Trigonal SnIn2Se4 from first principles

This crystal was modelled from SnSb2Se4 (R-3m; itself a constructed crystal) by replacing Sb by In.

How was it computed?
We optimised the atoms and lattice with plane-wave r2SCAN+rVV10 in VASP, keeping the symmetry. For comparison we relaxed it with rev-vdW-DF2 (VASP).

Computing times, on virtual CPUs of a shared AMD EPYC server
Method | k-points | One run
r2SCAN+rVV10 (VASP) | 11×11×11 | 3.3 min on 8 CPUs
rev-vdW-DF2 (VASP) | 11×11×11 | 3.7 min on 2 CPUs
r2SCAN (VASP) | 11×11×11 | 13 min on 4 CPUs
OFR2 (VASP) | 11×11×11 | 2.5 min on 4 CPUs
HSE06 (VASP) | 10×10×10 | 3 h on 16 CPUs
One run is the wall time to compute the 7-atom cell from scratch, at fixed geometry with those k-points, plus any analysis of its bands, orbitals and charges, which differs between methods. HSE06 (VASP) takes its exact exchange from every second k-point along each axis.

The density of states is a broadened average over interpolated bands, and can be 20% or more from the value at the Fermi level itself.

Where are the atoms?
The crystal is trigonal, R-3m (No. 166, hexagonal axes), with a = 4.034 Å, c = 38.734 Å. Its sites are Se 6c (0, 0, 0.1275), 6c (0, 0, 0.2868); Sn 3a (0, 0, 0); In 6c (0, 0, 0.4274).

What does the calculation predict?
Property | Method and value
Formation energy (eV/atom) | r2SCAN+rVV10 gives −0.588, rev-vdW-DF2 gives −0.476
Volume per atom (Å³) | r2SCAN+rVV10 gives 25.99, rev-vdW-DF2 gives 26.19
Density of states at E_F (states/eV per atom) | r2SCAN+rVV10 gives 0.08, rev-vdW-DF2 gives 0.11

It has no band gap in r2SCAN+rVV10.